Relaxed structures: P-6m2 WN(0001) on Pmmn Cu3Al(001)

6 cells of WN(0001) on 2 of Cu3Al(001), with [10-10] along [010]; the film is strained by +3.4% and −2.2% in the plane and −0.4% along its normal. The learned potential PET-MAD placed the film on the substrate, for up to three pairs of terminations. DFT then relaxed up to 6 Å on each side of the interface, with the rest of the substrate held and the rest of the film rigid, and the same atoms of each slab alone.

The interface (12 Al, 36 Cu, 24 N and 24 W atoms), relaxed in r2SCAN+rVV10:
96
Lattice="0 5.0961 0 -8.3503 0 0 0 0 38.4" pbc="T T F"
Cu -6.264 1.264 7.432
Cu -2.089 1.264 7.432
Cu -6.265 3.83 7.431
Cu -2.089 3.83 7.431
Al -4.176 2.549 7.954
Al -0.001 2.549 7.954
Cu -4.175 5.094 8.033
Cu 0 5.094 8.033
Al -6.261 0 9.575
Al -2.086 0 9.575
Cu -6.263 2.547 9.589
Cu -2.087 2.547 9.589
Cu -4.175 1.281 10.28
Cu 0 1.281 10.28
Cu -4.176 3.815 10.281
Cu -0.001 3.815 10.281
Cu -6.263 1.276 11.76
Cu -2.087 1.276 11.76
Cu -6.263 3.819 11.759
Cu -2.088 3.819 11.759
Cu -4.175 0 12.489
Cu 0 0 12.489
Al -4.175 2.548 12.502
Al 0 2.548 12.502
Al -6.263 0 13.955
Al -2.088 0 13.955
Cu -6.263 2.548 13.968
Cu -2.088 2.548 13.968
Cu -8.349 1.272 14.716
Cu -4.177 1.272 14.716
Cu -8.345 3.826 14.716
Cu -4.181 3.826 14.716
Cu -6.264 1.28 16.201
Cu -2.089 1.288 16.185
Cu -6.264 3.827 16.207
Cu -2.089 3.822 16.179
Cu -8.299 0.005 16.916
Cu -4.229 0.005 16.916
Al -4.132 2.553 16.924
Al -0.046 2.553 16.924
Al -2.09 0.008 18.284
Cu -6.266 2.548 18.346
Al -6.266 0.011 18.748
Cu -2.091 2.577 18.81
Cu -4.159 1.274 19.111
Cu -0.023 1.274 19.111
Cu -8.348 3.83 19.113
Cu -4.184 3.83 19.113
W -2.092 0.029 20.942
W -6.267 2.568 20.938
W -3.478 2.561 21.24
W -0.707 2.561 21.24
W -7.645 0.018 21.254
W -4.889 0.018 21.254
N -2.092 1.609 22.629
N -7.625 1.703 22.627
N -4.91 1.703 22.627
N -6.267 4.146 22.625
N -3.451 4.24 22.632
N -0.734 4.24 22.632
W -7.658 0 23.998
W -4.877 0 23.998
W -6.267 2.54 23.997
W -3.48 2.55 24.001
W -0.704 2.55 24.001
W -2.092 5.085 23.994
N -7.671 1.682 25.454
N -4.864 1.682 25.454
N -2.092 1.699 25.45
N -3.496 4.234 25.457
N -0.688 4.234 25.457
N -6.267 4.253 25.453
W -7.659 0.031 26.868
W -4.876 0.031 26.868
W -2.092 0.031 26.868
W -6.267 2.579 26.868
W -3.484 2.579 26.868
W -0.701 2.579 26.868
N -7.658 1.694 28.222
N -4.875 1.694 28.222
N -2.091 1.694 28.222
N -6.266 4.242 28.222
N -3.483 4.242 28.222
N -0.699 4.242 28.222
W -6.265 2.48 29.769
W -3.481 2.48 29.769
W -0.698 2.48 29.769
W -7.656 5.029 29.769
W -4.873 5.029 29.769
W -2.09 5.029 29.769
N -7.656 1.583 30.883
N -4.872 1.583 30.883
N -2.089 1.583 30.883
N -6.264 4.131 30.883
N -3.481 4.131 30.883
N -0.697 4.131 30.883

The slab of Pmmn Cu3Al(001) alone (12 Al and 36 Cu atoms), relaxed in r2SCAN+rVV10:
48
Lattice="0 5.0961 0 -8.3503 0 0 0 0 25.6" pbc="T T F"
Cu -6.264 1.264 7
Cu -2.089 1.264 7
Cu -6.265 3.83 6.999
Cu -2.089 3.83 6.999
Al -4.176 2.549 7.522
Al -0.001 2.549 7.522
Cu -4.175 5.094 7.601
Cu 0 5.094 7.601
Al -6.261 0 9.143
Al -2.086 0 9.143
Cu -6.263 2.547 9.157
Cu -2.087 2.547 9.157
Cu -4.175 1.281 9.848
Cu 0 1.281 9.848
Cu -4.176 3.815 9.849
Cu -0.001 3.815 9.849
Cu -6.263 1.276 11.328
Cu -2.087 1.276 11.328
Cu -6.263 3.819 11.327
Cu -2.088 3.819 11.327
Cu -4.175 0 12.057
Cu 0 0 12.057
Al -4.175 2.548 12.07
Al 0 2.548 12.07
Al -6.263 0 13.523
Al -2.088 0 13.523
Cu -6.263 2.548 13.536
Cu -2.088 2.548 13.536
Cu -4.175 1.271 14.284
Cu 0 1.271 14.284
Cu -4.175 3.825 14.284
Cu 0 3.825 14.284
Cu -6.263 1.275 15.763
Cu -2.088 1.275 15.763
Cu -6.263 3.823 15.763
Cu -2.088 3.823 15.764
Cu -4.176 0.001 16.465
Cu -0.001 0.001 16.465
Al -4.176 2.549 16.488
Al -0.001 2.549 16.488
Cu -6.264 2.551 18.027
Cu -2.089 2.551 18.027
Al -6.264 0.003 18.077
Al -2.089 0.003 18.078
Cu -4.177 1.292 18.631
Cu -0.002 1.292 18.631
Cu -4.177 3.808 18.63
Cu -0.002 3.808 18.63

The strained slab of P-6m2 WN(0001) alone (24 N and 24 W atoms), relaxed in r2SCAN+rVV10:
48
Lattice="0 5.0961 0 -8.3503 0 0 0 0 23.04" pbc="T T F"
W -7.668 0.102 6.675
W -4.884 0.102 6.675
W -2.101 0.102 6.675
W -6.276 2.65 6.676
W -3.493 2.65 6.676
W -0.709 2.65 6.676
N -7.668 1.721 8.089
N -4.884 1.721 8.089
N -2.101 1.721 8.089
N -6.276 4.269 8.089
N -3.493 4.269 8.089
N -0.709 4.269 8.089
W -7.668 0.043 9.473
W -4.884 0.043 9.473
W -2.101 0.043 9.473
W -6.276 2.591 9.473
W -3.493 2.591 9.473
W -0.709 2.591 9.473
N -7.668 1.734 10.928
N -4.884 1.734 10.928
N -2.101 1.734 10.928
N -6.276 4.282 10.928
N -3.493 4.282 10.928
N -0.709 4.282 10.928
W -7.668 0.076 12.339
W -4.884 0.076 12.339
W -2.101 0.076 12.339
W -6.276 2.624 12.339
W -3.493 2.624 12.339
W -0.709 2.624 12.339
N -7.667 1.739 13.694
N -4.883 1.739 13.694
N -2.1 1.739 13.694
N -6.275 4.287 13.694
N -3.491 4.287 13.694
N -0.708 4.287 13.694
W -6.273 2.526 15.241
W -3.49 2.526 15.241
W -0.707 2.526 15.241
W -7.665 5.074 15.241
W -4.882 5.074 15.241
W -2.098 5.074 15.241
N -7.664 1.628 16.354
N -4.881 1.628 16.354
N -2.098 1.628 16.354
N -6.273 4.176 16.354
N -3.489 4.176 16.354
N -0.706 4.176 16.354

The interface (12 Al, 36 Cu, 24 N and 24 W atoms), relaxed in r2SCAN+rVV10:
96
Lattice="0 5.0961 0 -8.3503 0 0 0 0 38.4" pbc="T T F"
Cu -6.261 2.546 7.402
Cu -2.086 2.546 7.402
Al -6.263 5.094 7.357
Al -2.088 5.094 7.357
Cu -4.175 1.275 8.003
Cu 0 1.275 8.003
Cu -8.349 3.814 8.003
Cu -4.174 3.814 8.003
Cu -6.264 1.273 9.549
Cu -2.089 1.273 9.549
Cu -6.262 3.821 9.549
Cu -2.087 3.821 9.549
Cu -4.176 5.095 10.234
Cu 0 5.095 10.234
Al -4.176 2.548 10.257
Al -0.001 2.548 10.257
Al -6.263 0 11.742
Al -2.088 0 11.742
Cu -6.263 2.546 11.739
Cu -2.087 2.546 11.739
Cu -4.175 1.27 12.474
Cu 0 1.27 12.474
Cu -4.175 3.826 12.474
Cu 0 3.826 12.474
Cu -6.263 1.278 13.924
Cu -2.088 1.278 13.924
Cu -6.263 3.818 13.924
Cu -2.088 3.818 13.924
Cu -4.173 0 14.674
Cu -0.003 0 14.674
Al -8.349 2.549 14.7
Al -4.176 2.549 14.7
Al -6.263 0.01 16.148
Al -2.088 0.002 16.151
Cu -2.088 2.524 16.163
Cu -6.263 2.586 16.162
Cu -4.117 1.267 16.933
Cu -0.059 1.267 16.933
Cu -8.291 3.837 16.932
Cu -4.235 3.837 16.932
Cu -6.263 1.302 18.223
Cu -2.088 3.809 18.23
Cu -6.263 3.893 18.939
Cu -2.088 1.297 18.954
Al -8.329 2.557 19.118
Al -4.197 2.557 19.118
Cu -4.151 0.006 19.175
Cu -0.025 0.006 19.175
W -6.263 1.293 20.637
W -2.088 3.838 20.657
W -3.465 1.286 21.392
W -0.711 1.286 21.392
W -7.642 3.85 21.392
W -4.884 3.85 21.392
N -7.657 0.402 22.847
N -4.87 0.402 22.846
N -3.482 2.951 22.842
N -0.694 2.951 22.842
N -2.088 0.407 22.901
N -6.263 2.95 22.901
W -6.263 1.26 24.124
W -2.088 3.808 24.127
W -3.48 1.276 24.19
W -0.696 1.276 24.19
W -7.654 3.824 24.191
W -4.873 3.824 24.191
N -7.66 0.407 25.61
N -4.866 0.407 25.609
N -2.088 0.413 25.634
N -6.263 2.962 25.636
N -3.486 2.955 25.606
N -0.69 2.955 25.606
W -6.263 1.295 27.034
W -3.479 1.295 27.034
W -0.696 1.295 27.034
W -7.655 3.843 27.034
W -4.871 3.843 27.034
W -2.088 3.843 27.034
N -7.653 0.41 28.389
N -4.87 0.41 28.389
N -2.087 0.41 28.389
N -6.262 2.958 28.389
N -3.478 2.958 28.389
N -0.695 2.958 28.389
W -6.26 1.197 29.936
W -3.477 1.197 29.936
W -0.693 1.197 29.936
W -7.652 3.745 29.936
W -4.869 3.745 29.936
W -2.085 3.745 29.936
N -7.651 0.299 31.049
N -4.868 0.299 31.049
N -2.084 0.299 31.049
N -6.259 2.847 31.049
N -3.476 2.847 31.049
N -0.693 2.847 31.049

The slab of Pmmn Cu3Al(001) alone (12 Al and 36 Cu atoms), relaxed in r2SCAN+rVV10:
48
Lattice="0 5.0961 0 -8.3503 0 0 0 0 25.6" pbc="T T F"
Cu -6.261 2.546 7.002
Cu -2.086 2.546 7.002
Al -6.263 5.094 6.956
Al -2.088 5.094 6.956
Cu -4.175 1.275 7.602
Cu 0 1.275 7.602
Cu -8.349 3.814 7.602
Cu -4.174 3.814 7.602
Cu -6.264 1.273 9.148
Cu -2.089 1.273 9.148
Cu -6.262 3.821 9.148
Cu -2.087 3.821 9.148
Cu -4.176 5.095 9.834
Cu 0 5.095 9.834
Al -4.176 2.548 9.857
Al -0.001 2.548 9.857
Al -6.263 0 11.342
Al -2.088 0 11.342
Cu -6.263 2.546 11.339
Cu -2.087 2.546 11.339
Cu -4.175 1.27 12.073
Cu 0 1.27 12.073
Cu -4.175 3.826 12.073
Cu 0 3.826 12.073
Cu -6.263 1.278 13.523
Cu -2.088 1.278 13.523
Cu -6.263 3.818 13.523
Cu -2.088 3.818 13.523
Cu -4.175 0 14.266
Cu 0 0 14.266
Al -4.175 2.548 14.276
Al 0 2.548 14.276
Al -6.262 0 15.765
Al -2.087 0 15.765
Cu -6.263 2.548 15.783
Cu -2.087 2.548 15.783
Cu -4.175 1.274 16.469
Cu 0 1.274 16.469
Cu -4.175 3.822 16.469
Cu 0 3.822 16.469
Cu -6.263 1.275 18.024
Cu -2.088 1.275 18.024
Cu -6.263 3.821 18.024
Cu -2.088 3.821 18.024
Cu -4.176 0 18.609
Cu 0 0 18.609
Al -4.176 2.548 18.66
Al -0.001 2.548 18.66
